Relaxed structures from a DFT study of these cases:
- N on Si's site with added H near the interface of SiO2 on Si(001)
- N on Si's site near the interface of SiO2 on Si(001)

They can include metastable forms and reference structures, such as a clean host or a free molecule. Learned potentials proposed many of the starting structures, and made any amorphous part.

A periodic cell (H7NO86Si165, charge +2), relaxed in r2SCAN:
259
Lattice="12.1738 0 0 0 12.1738 0 -0.3008 0.1299 29.8115" pbc="T T T"
O 0.978 8.326 0.011
O 5.983 6.068 0.112
Si 9.368 11.255 0.099
O 3.818 1.386 0.227
Si 2.473 8.951 0.407
Si 2.265 0.926 0.537
O 10.416 10.085 0.473
Si 4.495 5.549 0.643
Si 11.737 7.677 0.632
Si 7.122 10.566 0.62
Si 5.3 1.918 0.701
Si 11.912 3.906 0.735
Si 7.473 6.613 0.669
Si 9.565 3.279 0.894
O 9.885 0.293 1.028
Si 2.327 10.982 1.684
Si 3.525 7.337 1.827
Si 6.12 0.073 1.926
Si 7.211 8.59 1.928
Si 10.908 9.433 1.917
Si 1.114 2.43 1.955
Si 8.416 4.958 2.04
Si 12.103 5.866 1.987
Si 4.828 3.732 2.076
Si 9.662 1.39 2.222
Si 4.179 11.555 3.149
Si 5.333 8.005 3.239
Si 0.514 10.417 3.161
Si 2.921 3.135 3.316
Si 1.768 6.637 3.259
Si 9.042 9.095 3.334
Si 7.805 0.683 3.441
Si 6.645 4.275 3.42
Si 10.248 5.55 3.391
Si 11.579 1.781 3.458
Si 1.122 8.546 4.538
Si 3.544 1.214 4.564
Si 5.991 6.175 4.644
Si 4.757 9.796 4.633
Si 10.866 3.676 4.705
Si 2.359 4.912 4.722
Si 8.442 10.96 4.682
Si 12.122 12.103 4.726
Si 7.198 2.469 4.802
Si 9.647 7.34 4.761
Si 1.776 0.603 6.017
Si 5.323 1.814 6.034
Si 0.515 4.301 6.05
Si 4.197 5.521 6.036
Si 11.518 7.969 6.017
Si 2.927 9.149 5.968
Si 6.597 10.355 6.026
Si 9.051 3.069 6.097
Si 7.796 6.731 6.066
Si 10.26 11.561 6.061
Si 9.665 1.233 7.421
Si 1.133 2.446 7.368
Si 4.767 3.668 7.378
Si 8.406 4.903 7.431
Si 12.09 6.132 7.39
Si 3.558 7.346 7.373
Si 7.207 8.543 7.431
Si 10.868 9.748 7.421
Si 2.351 10.956 7.377
Si 5.97 12.168 7.4
Si 7.811 0.621 8.74
Si 2.951 3.057 8.731
Si 1.744 6.721 8.742
Si 0.519 10.395 8.748
Si 11.497 1.873 8.77
Si 6.566 4.269 8.778
Si 10.259 5.52 8.753
Si 5.372 7.925 8.773
Si 9.051 9.127 8.798
Si 4.148 11.533 8.775
Si -0.095 0.044 10.117
Si 3.557 1.23 10.09
Si 7.223 2.449 10.107
Si 10.897 3.725 10.139
Si 2.365 4.884 10.09
Si 1.102 8.547 10.078
Si 8.41 10.975 10.111
Si 5.946 6.099 10.162
Si 9.641 7.275 10.171
Si 4.75 9.709 10.16
Si 5.394 1.817 11.441
Si 1.735 0.648 11.465
Si 9.055 3.088 11.456
Si 0.599 4.326 11.511
Si 7.79 6.666 11.518
Si 11.503 7.928 11.491
Si 2.878 9.085 11.498
Si 6.577 10.371 11.476
Si 10.234 11.612 11.453
Si 4.101 5.479 11.559
Si 9.66 1.283 12.81
Si 4.834 3.626 12.826
Si 7.089 8.504 12.797
Si 10.772 9.747 12.768
Si 2.31 10.958 12.765
Si 5.991 12.207 12.841
Si 1.165 2.479 12.864
Si 8.477 4.858 12.895
Si 0.125 6.18 12.916
Si 3.296 7.246 12.968
Si 0.489 10.24 14.046
N 1.675 6.673 14.13
Si 8.918 9.153 14.126
Si 4.115 11.578 14.13
Si 7.836 0.712 14.177
Si 11.482 1.878 14.184
Si 3.039 3.056 14.223
Si 10.413 5.513 14.182
Si 5.227 7.943 14.199
Si 6.607 4.189 14.275
Si 2.087 5.097 15.116
Si 1.157 8.27 15.306
Si 9.675 7.351 15.424
Si -0.11 12.12 15.375
Si 5.994 6.14 15.461
Si 8.379 11.028 15.462
Si 10.826 3.669 15.614
Si 4.784 9.81 15.562
Si 3.548 1.111 15.665
Si 7.126 2.352 15.756
H 3.031 5.825 16.303
Si 7.922 6.58 16.695
Si 11.34 8.303 16.745
Si 2.842 9.223 16.713
Si 10.341 11.327 16.702
Si 0.584 4.292 16.81
Si 6.456 10.936 16.804
Si 1.73 12.184 16.78
Si 8.82 3.532 16.913
Si 5.515 1.036 17.015
O 10.969 9.849 17.031
Si 4.446 5.691 17.119
O 2.097 10.615 17.108
O 8.207 5.039 17.163
H 4.3 4.279 17.561
O 0.526 5.632 17.706
O 1.227 3.149 17.772
O 7.775 7.62 17.933
H 10.136 12.077 17.968
O 3.042 8.37 18.113
O 1.344 0.603 18.247
O 6.923 10.188 18.197
O 11.483 7.772 18.273
O 9.219 3.102 18.435
Si 11.755 6.296 18.848
Si 4.157 7.385 18.765
Si 1.617 2.045 18.919
O 10.371 5.476 18.892
Si 7.043 8.717 18.868
O 5.517 8.199 19.047
Si 4.609 1.328 19.223
O 3.209 2.189 19.197
Si 9.641 4.197 19.575
O 4.306 12.003 19.797
O 5.626 2.127 20.19
O 0.386 6.321 20.215
O 3.698 6.779 20.202
O 7.887 8.828 20.226
O 0.736 2.128 20.266
O 8.367 4.731 20.372
O 10.727 3.505 20.501
H 2.118 11.024 20.625
O 6.043 5.755 20.794
O 10.608 0.933 21.069
O 8.016 1.487 21.054
Si 11.535 2.27 21.125
O 8.763 11.166 21.09
Si 3.453 11.402 21.081
H 2.401 7.998 21.172
Si 6.571 2.04 21.51
Si 7.262 4.964 21.512
Si 4.707 6.391 21.455
Si 9.144 0.467 21.616
Si 8.151 9.741 21.551
Si 0.513 6.967 21.696
O 4.197 10.112 21.709
O 1.645 8.114 21.753
O 6.746 3.541 22.084
O 11.276 7.643 22.068
O 3.369 0.395 22.197
O 5.093 7.738 22.233
O 6.725 9.886 22.285
O 4.003 5.273 22.364
O 5.886 1.093 22.638
O 9.195 9.081 22.564
Si 5.256 9.304 22.616
O 11.811 2.696 22.659
O 0.816 5.709 22.658
O 7.779 5.863 22.751
O 9.069 0.533 23.229
Si 4.361 1.159 23.221
O 3.93 2.709 23.174
O 9.972 4.595 23.18
Si 10.381 8.25 23.259
Si 3.885 4.246 23.618
Si 11.014 3.527 23.812
Si 8.95 5.657 23.859
O 9.716 7.05 24.127
Si 1.087 5.318 24.197
O 11.307 9.141 24.244
O 5.023 9.468 24.213
O 2.459 4.498 24.315
O 11.325 0.24 24.447
Si 9.873 0.933 24.568
O 4.266 0.463 24.683
O 10.116 2.523 24.695
O -0.091 4.331 24.718
O 5.056 4.531 24.701
O 1.722 12.001 24.961
O 1.147 6.671 25.056
O 4.818 7.076 25.129
O 8.371 5.098 25.249
Si 5.458 8.523 25.467
O 7.083 8.497 25.612
Si 0.243 12.167 25.602
Si 3.107 12.285 25.766
O 9.078 0.452 25.868
Si 4.954 5.649 25.873
Si 11.199 9.389 25.855
O 9.606 9.437 26.109
O -0.226 10.766 26.304
Si 1.132 7.388 26.503
O 2.28 8.529 26.513
O 0.33 1.331 26.555
Si 8.089 9.274 26.627
O 2.927 1.405 26.733
Si 7.751 5.086 26.737
O 11.881 8.151 26.665
O 3.332 11.014 26.734
O 3.68 5.286 26.777
O 6.29 5.775 26.76
O 7.47 10.762 26.811
O 4.839 8.983 26.894
O 7.452 3.571 27.193
Si 8.293 12.109 27.164
Si 3.342 9.489 27.263
Si 1.57 1.94 27.45
O 1.76 3.561 27.61
O 1.391 6.221 27.619
O 7.28 1.047 27.733
O 8.748 5.889 27.738
Si 2.483 5.017 27.819
O 8.18 8.486 28.036
Si 7.287 2.519 28.397
O 9.334 11.751 28.353
Si 8.749 7.154 28.782
O 1.278 1.225 28.881
O 3.032 9.394 28.854
H -0.154 4.273 29.14
O 5.898 2.602 29.247
H 6.021 10.479 29.198
O 8.563 2.79 29.349
O 3.168 5.145 29.286
O 10.277 7.417 29.325

A periodic cell (H7NO86Si165, charge -2), relaxed in r2SCAN:
259
Lattice="12.1738 0 0 0 12.1738 0 -0.3008 0.1299 29.8115" pbc="T T T"
O 5.969 6.093 0.089
Si 9.352 11.273 0.123
O 3.798 1.417 0.191
Si 2.443 8.963 0.414
O 10.408 10.108 0.477
Si 2.252 0.944 0.553
Si 4.484 5.577 0.648
Si 11.718 7.694 0.636
Si 7.109 10.596 0.642
Si 5.274 1.946 0.698
Si 11.896 3.926 0.738
Si 7.453 6.631 0.688
Si 9.546 3.305 0.889
O 9.884 0.336 1.002
Si 2.316 11.002 1.685
Si 3.512 7.363 1.828
Si 6.104 0.111 1.933
Si 7.199 8.615 1.936
Si 10.903 9.448 1.927
Si 1.113 2.459 1.955
Si 8.409 4.984 2.049
Si 12.099 5.887 1.985
Si 4.82 3.761 2.073
Si 9.657 1.425 2.217
Si 5.321 8.033 3.242
Si 0.503 10.442 3.164
Si 4.164 11.586 3.152
Si 2.915 3.165 3.314
Si 1.753 6.669 3.259
Si 9.036 9.122 3.339
Si 7.803 0.719 3.436
Si 6.637 4.313 3.422
Si 10.246 5.575 3.395
Si 11.572 1.819 3.455
Si 1.12 8.577 4.545
Si 3.543 1.253 4.568
Si 4.75 9.828 4.637
Si 10.873 3.707 4.711
Si 2.361 4.945 4.726
Si 5.99 6.212 4.654
Si 8.435 10.995 4.679
Si 12.122 12.142 4.723
Si 7.206 2.51 4.8
Si 9.648 7.369 4.766
Si 1.775 0.648 6.019
Si 5.333 1.864 6.03
Si 4.197 5.561 6.047
Si 11.519 8.003 6.026
Si 2.928 9.183 5.982
Si 6.588 10.39 6.025
Si 9.055 3.109 6.105
Si 0.522 4.339 6.062
Si 7.799 6.758 6.079
Si 10.259 11.606 6.06
Si 5.989 0.052 7.38
Si 9.682 1.28 7.434
Si 1.152 2.489 7.376
Si 4.785 3.712 7.379
Si -0.073 6.171 7.402
Si 3.564 7.383 7.383
Si 7.193 8.581 7.425
Si 10.873 9.794 7.418
Si 2.364 11.008 7.366
Si 8.417 4.934 7.451
Si 7.82 0.67 8.746
Si 2.971 3.108 8.735
Si 0.53 10.454 8.735
Si 4.171 11.606 8.742
Si 11.515 1.935 8.782
Si 6.572 4.316 8.796
Si 10.275 5.551 8.77
Si 1.75 6.763 8.757
Si 5.378 7.95 8.789
Si 9.039 9.177 8.774
Si -0.06 0.104 10.121
Si 3.588 1.288 10.095
Si 7.248 2.492 10.128
Si 2.385 4.92 10.114
Si 9.615 7.333 10.137
Si 1.106 8.612 10.065
Si 4.776 9.792 10.116
Si 8.426 11.022 10.11
Si 10.952 3.787 10.185
Si 5.925 6.122 10.217
Si 11.464 7.987 11.424
Si 2.93 9.175 11.425
Si 10.258 11.67 11.44
Si 1.768 0.734 11.476
Si 5.417 1.867 11.464
Si 9.091 3.131 11.47
Si 7.802 6.691 11.522
Si 6.595 10.397 11.471
Si 0.642 4.421 11.583
Si 4.075 5.535 11.632
Si 10.796 9.808 12.743
Si 2.334 11.014 12.73
Si 6.027 0.058 12.842
Si 9.707 1.326 12.828
Si 7.069 8.513 12.8
Si 1.244 2.544 12.92
Si 4.844 3.643 12.883
Si 8.547 4.906 12.913
Si 0.201 6.379 12.879
Si 3.187 7.376 12.924
N 1.552 7.223 13.742
Si 0.491 10.379 14.035
Si 8.935 9.185 14.085
Si 4.183 11.471 14.111
Si 7.878 0.728 14.191
Si 11.538 1.938 14.204
Si 10.527 5.587 14.154
Si 5.204 7.88 14.17
Si 3.151 2.857 14.341
Si 6.657 4.226 14.279
Si 1.169 8.372 15.098
H 2.401 5.763 15.187
Si 9.702 7.392 15.375
Si -0.063 12.194 15.418
Si 5.984 6.12 15.505
Si 8.421 11.03 15.461
Si 10.985 3.763 15.608
Si 4.84 9.731 15.55
Si 3.637 0.933 15.671
Si 7.206 2.381 15.761
Si 2.754 4.52 15.912
Si 7.959 6.592 16.641
Si 11.427 8.317 16.617
Si 2.853 9.113 16.601
Si 10.393 11.309 16.693
Si 6.49 10.903 16.791
Si 1.8 12.061 16.823
Si 8.949 3.576 16.869
Si 5.596 1.006 17.011
Si 0.748 4.088 16.984
O 11.039 9.842 17.043
O 2.13 10.485 17.131
O 8.341 5.08 17.152
Si 4.555 5.343 17.194
O 0.643 5.476 17.82
H 5.297 4.292 17.949
O 7.851 7.6 17.93
O 3.067 8.157 17.945
H 10.159 12.028 17.976
O 0.844 2.906 18.11
O 11.603 7.704 18.126
O 6.922 10.146 18.206
O 1.444 0.397 18.345
O 9.321 3.129 18.412
Si 4.188 7.187 18.621
Si 11.858 6.285 18.815
Si 7.022 8.652 18.819
O 5.512 8.086 18.948
O 10.461 5.503 19.021
Si 1.575 1.833 19.056
Si 4.609 1.315 19.184
O 3.171 2.129 19.225
Si 9.75 4.167 19.584
O 4.346 11.99 19.812
O 3.73 6.718 20.142
O 5.579 2.132 20.21
O 0.475 6.453 20.196
O 7.805 8.772 20.235
O 8.469 4.637 20.437
O 0.791 1.811 20.481
O 10.836 3.404 20.484
H 2.138 10.994 20.596
O 6.106 5.728 20.781
O 10.557 0.858 21.137
O 7.971 1.438 21.06
O 8.71 11.117 21.124
Si 3.47 11.374 21.052
Si 11.548 2.149 21.18
H 2.439 8.016 21.185
Si 4.732 6.351 21.379
Si 6.537 2.03 21.503
Si 7.311 4.926 21.501
Si 8.105 9.676 21.54
Si 9.082 0.42 21.643
Si 0.563 6.986 21.7
O 4.196 10.073 21.687
O 1.781 8.032 21.888
O 6.755 3.521 22.094
O 11.347 7.71 22.074
O 3.358 0.34 22.203
O 5.091 7.686 22.209
O 4.038 5.226 22.308
O 6.712 9.833 22.336
O 9.173 9.017 22.54
O 0.741 5.681 22.646
Si 5.232 9.248 22.597
O 5.863 1.093 22.654
O 11.781 2.614 22.716
O 7.803 5.838 22.752
Si 4.331 1.136 23.21
O 3.88 2.682 23.174
O 9.982 4.559 23.196
Si 10.391 8.248 23.241
O 9.004 0.516 23.261
Si 3.88 4.234 23.574
Si 11.005 3.486 23.84
Si 8.97 5.641 23.857
O 9.767 7.022 24.107
Si 1.062 5.305 24.176
O 11.268 9.172 24.247
O 4.964 9.424 24.193
O 2.459 4.528 24.269
O 11.278 0.223 24.465
Si 9.825 0.919 24.585
O 4.232 0.45 24.681
O 10.083 2.507 24.733
O -0.083 4.29 24.729
O 5.042 4.505 24.676
O 1.105 6.663 25.034
O 1.679 11.992 24.963
O 4.79 7.048 25.121
O 8.388 5.109 25.257
Si 5.419 8.501 25.451
O 7.046 8.498 25.599
Si 0.204 12.163 25.615
Si 3.071 12.275 25.759
O 9.038 0.438 25.887
Si 4.936 5.617 25.853
Si 11.161 9.388 25.86
O 9.568 9.43 26.112
O -0.26 10.762 26.322
Si 1.103 7.378 26.483
O 2.247 8.523 26.487
O 0.303 1.33 26.558
O 11.851 8.141 26.645
Si 8.048 9.267 26.63
O 2.895 1.395 26.724
Si 7.744 5.08 26.738
O 6.276 5.756 26.732
O 3.302 10.999 26.716
O 3.664 5.25 26.755
O 7.431 10.756 26.811
O 4.801 8.965 26.877
O 7.438 3.559 27.166
Si 8.254 12.1 27.187
Si 3.307 9.476 27.258
Si 1.548 1.932 27.464
O 1.747 3.554 27.606
O 1.377 6.209 27.586
O 7.246 1.049 27.738
O 8.722 5.887 27.747
Si 2.473 5.01 27.818
O 8.137 8.468 28.023
Si 7.259 2.528 28.397
O 9.303 11.74 28.357
Si 8.723 7.155 28.803
O 2.997 9.387 28.838
O 1.258 1.212 28.881
H -0.177 4.292 29.138
O 5.861 2.624 29.218
H 6.033 10.52 29.199
O 8.533 2.814 29.335
O 3.164 5.172 29.268
O 10.258 7.441 29.306
O 0.653 8.47 29.79

A periodic cell (H7NO86Si165, charge -2), relaxed in r2SCAN:
259
Lattice="12.1738 0 0 0 12.1738 0 -0.3008 0.1299 29.8115" pbc="T T T"
O 5.953 6.047 0.083
Si 9.333 11.248 0.102
O 3.783 1.376 0.193
Si 2.445 8.943 0.406
Si 2.23 0.918 0.538
O 10.379 10.075 0.462
Si 4.468 5.538 0.648
Si 11.717 7.672 0.634
Si 7.085 10.561 0.617
Si 5.262 1.9 0.695
Si 11.877 3.888 0.741
Si 7.436 6.598 0.669
Si 9.527 3.266 0.893
O 9.855 0.295 1.008
Si 2.284 10.974 1.678
Si 3.489 7.325 1.823
Si 6.077 0.061 1.929
Si 7.165 8.575 1.915
Si 10.874 9.422 1.916
Si 1.082 2.412 1.963
Si 8.377 4.943 2.038
Si 12.069 5.855 1.982
Si 4.79 3.714 2.069
Si 9.624 1.38 2.224
Si 4.131 11.54 3.15
Si 5.29 7.991 3.235
Si 0.474 10.403 3.163
Si 2.886 3.113 3.324
Si 1.728 6.623 3.258
Si 9 9.064 3.318
Si 7.769 0.663 3.441
Si 6.603 4.262 3.419
Si 10.212 5.53 3.389
Si 11.539 1.764 3.464
Si 1.077 8.528 4.544
Si 3.503 1.192 4.58
Si 5.943 6.161 4.646
Si 4.707 9.777 4.632
Si 10.829 3.657 4.711
Si 2.32 4.894 4.726
Si 8.389 10.921 4.669
Si 12.079 12.084 4.737
Si 7.155 2.452 4.801
Si 9.598 7.316 4.76
Si 1.736 0.575 6.041
Si 5.289 1.795 6.05
Si 4.152 5.505 6.047
Si 11.47 7.938 6.021
Si 2.885 9.125 5.98
Si 6.543 10.324 6.023
Si 9.004 3.05 6.098
Si 0.479 4.279 6.064
Si 7.743 6.708 6.066
Si 10.206 11.505 6.05
Si 9.595 1.176 7.384
Si 1.096 2.427 7.389
Si 4.72 3.651 7.39
Si 8.344 4.884 7.434
Si 12.046 6.11 7.405
Si 3.512 7.327 7.391
Si 7.153 8.523 7.428
Si 10.826 9.708 7.434
Si 2.306 10.919 7.403
Si 5.931 12.138 7.399
Si 7.763 0.586 8.75
Si 11.424 1.786 8.719
Si 10.196 5.49 8.742
Si 2.91 3.062 8.766
Si 6.511 4.26 8.802
Si 1.699 6.696 8.769
Si 5.327 7.905 8.785
Si 8.998 9.079 8.796
Si 0.479 10.321 8.783
Si 4.118 11.512 8.786
Si 10.784 3.619 10.042
Si 3.517 1.214 10.1
Si 7.148 2.415 10.117
Si 2.299 4.88 10.148
Si 8.394 10.941 10.118
Si 12.045 12.166 10.109
Si 5.857 6.085 10.204
Si 9.608 7.249 10.179
Si 1.078 8.489 10.158
Si 4.724 9.697 10.179
Si 8.979 3.041 11.447
Si 0.442 4.149 11.368
Si 1.696 0.606 11.453
Si 5.326 1.827 11.482
Si 7.742 6.635 11.511
Si 11.472 7.783 11.544
Si 2.895 9.058 11.547
Si 6.567 10.36 11.49
Si 10.231 11.538 11.469
Si 4.013 5.531 11.661
Si 9.639 1.235 12.796
Si 1.11 2.431 12.807
Si -0.105 5.835 12.849
Si 7.177 8.514 12.807
Si 10.85 9.683 12.787
Si 2.339 10.957 12.764
Si 5.972 12.207 12.846
Si 4.683 3.624 12.872
Si 8.306 4.79 12.891
Si 3.408 7.369 13.155
Si 10.201 5.37 14.137
Si 8.997 9.137 14.135
Si 0.56 10.224 14.075
Si 7.823 0.705 14.174
Si 11.46 1.844 14.165
Si 2.82 3.217 14.233
Si 5.384 8 14.232
Si 4.116 11.605 14.167
Si 6.475 4.178 14.292
Si 1.619 5.374 14.549
N 2.265 7.058 14.518
Si 9.739 7.299 15.399
Si 1.383 8.37 15.398
Si -0.043 12.114 15.356
Si 5.982 6.149 15.517
Si 8.427 11.028 15.455
Si 3.55 1.213 15.625
Si 10.843 3.632 15.607
Si 4.835 9.85 15.586
Si 7.125 2.368 15.745
Si 0.699 4.404 16.6
Si 7.962 6.562 16.67
Si 11.471 8.264 16.675
Si 10.414 11.293 16.661
Si 1.794 0.102 16.78
Si 2.912 9.37 16.834
Si 6.514 10.962 16.81
Si 8.855 3.515 16.891
H 3.228 5.194 16.894
Si 5.524 1.045 16.979
O 11.024 9.8 16.956
O 8.28 5.035 17.185
Si 4.583 5.647 17.316
O 2.272 10.794 17.304
O 0.562 5.679 17.611
O 1.331 3.303 17.68
O 7.786 7.598 17.933
H 10.21 11.995 17.958
H 5.201 4.53 18.083
O 1.277 0.755 18.196
O 3.163 8.491 18.217
O 6.988 10.197 18.21
O 11.511 7.781 18.252
O 9.212 3.09 18.449
Si 1.626 2.194 18.822
Si 11.803 6.291 18.764
Si 4.259 7.437 18.789
O 10.427 5.459 18.859
Si 7.11 8.723 18.865
Si 4.616 1.375 19.165
O 3.212 2.23 19.198
O 5.602 8.252 19.208
Si 9.632 4.227 19.531
O 4.338 12.057 19.807
O 5.621 2.162 20.183
O 0.72 2.299 20.182
O 0.398 6.291 20.171
O 3.721 6.866 20.248
O 8.005 8.839 20.211
O 8.371 4.818 20.33
O 10.631 3.549 20.574
H 2.155 11.035 20.623
O 6.049 5.782 20.829
O 8.02 1.468 21.023
O 10.649 0.973 21.053
Si 11.546 2.342 21.076
H 2.397 7.97 21.089
O 8.848 11.174 21.11
Si 3.488 11.438 21.06
Si 6.585 2.055 21.47
Si 7.287 4.989 21.488
Si 4.722 6.444 21.466
Si 8.212 9.747 21.53
Si 9.186 0.498 21.587
Si 0.526 6.952 21.632
O 1.655 8.1 21.694
O 4.241 10.163 21.724
O 6.806 3.549 22.059
O 11.296 7.625 22.056
O 3.374 0.414 22.205
O 5.136 7.764 22.289
O 6.778 9.903 22.257
O 4.013 5.318 22.379
O 5.904 1.126 22.629
O 11.849 2.719 22.633
O 0.838 5.712 22.629
O 9.222 9.084 22.587
Si 5.304 9.339 22.603
O 7.803 5.867 22.752
O 9.097 0.59 23.206
Si 4.378 1.182 23.203
O 3.947 2.735 23.18
O 9.984 4.587 23.195
Si 10.409 8.234 23.246
Si 3.903 4.275 23.608
Si 11.052 3.531 23.793
Si 8.964 5.653 23.86
O 9.746 7.04 24.13
Si 1.107 5.338 24.166
O 11.335 9.128 24.237
O 5.075 9.513 24.21
O 2.478 4.52 24.314
O 11.343 0.221 24.423
Si 9.903 0.942 24.551
O 4.283 0.488 24.676
O 10.184 2.523 24.707
O -0.064 4.349 24.701
O 5.072 4.555 24.698
O 1.74 11.996 24.944
O 1.159 6.695 25.024
O 4.808 7.105 25.125
O 8.374 5.1 25.252
Si 5.471 8.545 25.455
O 7.097 8.492 25.605
Si 0.26 12.161 25.581
Si 3.124 0.116 25.75
Si 11.213 9.383 25.842
O 9.108 0.451 25.851
Si 4.955 5.676 25.865
O 9.621 9.431 26.101
O -0.209 10.762 26.289
O 0.341 1.328 26.525
Si 1.147 7.391 26.481
O 2.298 8.53 26.492
Si 8.102 9.273 26.619
O 2.93 1.401 26.725
Si 7.743 5.098 26.737
O 6.293 5.811 26.745
O 11.897 8.152 26.655
O 3.343 11.016 26.716
O 3.687 5.297 26.768
O 7.486 10.767 26.769
O 4.851 8.999 26.887
Si 8.3 12.116 27.143
O 7.409 3.589 27.191
Si 3.348 9.492 27.262
Si 1.57 1.935 27.444
O 1.762 3.558 27.574
O 1.392 6.215 27.583
O 7.275 1.061 27.671
O 8.742 5.896 27.732
Si 2.483 5.013 27.805
O 8.176 8.489 28.026
O 9.312 11.75 28.348
Si 7.257 2.514 28.385
Si 8.728 7.154 28.795
O 3.013 9.391 28.841
O 1.255 1.225 28.862
H -0.19 4.24 29.139
O 5.863 2.563 29.219
H 6.008 10.492 29.173
O 8.534 2.779 29.328
O 3.15 5.134 29.269
O 10.261 7.42 29.308
O 0.654 8.444 29.792
